Relaxed crystal structures

ZnFeInO4 (R3m), relaxed in r2SCAN+U:
{"group": "R3m", "cell": {"a": 3.324, "c": 26.046}, "sites": [["In", "3a", 0, 0, 0], ["Fe", "3a", 0, 0, 0.2153], ["Zn", "3a", 0, 0, 0.7827], ["O", "3a", 0, 0, 0.2922], ["O", "3a", 0, 0, 0.7071], ["O", "3a", 0, 0, 0.1375], ["O", "3a", 0, 0, 0.8812]]}

ZnFe2O4 (R-3m), relaxed in r2SCAN+U:
{"group": "R-3m", "cell": {"a": 3.216, "c": 26.424}, "sites": [["Zn", "3a", 0, 0, 0], ["Fe", "6c", 0, 0, 0.2247], ["O", "6c", 0, 0, 0.2935], ["O", "6c", 0, 0, 0.1273]]}

FeInO3 (P63/mmc), relaxed in HSE06:
{"group": "P6_3/mmc", "cell": {"a": 3.332, "c": 12.207}, "sites": [["In", "2a", 0, 0, 0], ["Fe", "2c", "1/3", "2/3", 0.25], ["O", "2b", 0, 0, 0.25], ["O", "4f", "1/3", "2/3", 0.0857]]}

Zn3Fe2O6 (R3m), relaxed in r2SCAN+U:
{"group": "R3m", "cell": {"a": 3.213, "c": 41.698}, "sites": [["Zn", "3a", 0, 0, 0], ["Zn", "3a", 0, 0, 0.1302], ["Zn", "3a", 0, 0, 0.5265], ["Fe", "3a", 0, 0, 0.3985], ["Fe", "3a", 0, 0, 0.2633], ["O", "3a", 0, 0, 0.7319], ["O", "3a", 0, 0, 0.1774], ["O", "3a", 0, 0, 0.3492], ["O", "3a", 0, 0, 0.4479], ["O", "3a", 0, 0, 0.5735], ["O", "3a", 0, 0, 0.9531]]}

Zn2Fe2O5 (P63/mmc), relaxed in r2SCAN+U:
{"group": "P6_3/mmc", "cell": {"a": 3.262, "c": 22.401}, "sites": [["Zn", "2a", 0, 0, 0], ["Zn", "2b", 0, 0, 0.25], ["Fe", "4f", "1/3", "2/3", 0.1273], ["O", "4f", "1/3", "2/3", 0.0462], ["O", "4e", 0, 0, 0.1472], ["O", "2c", "1/3", "2/3", 0.25]]}
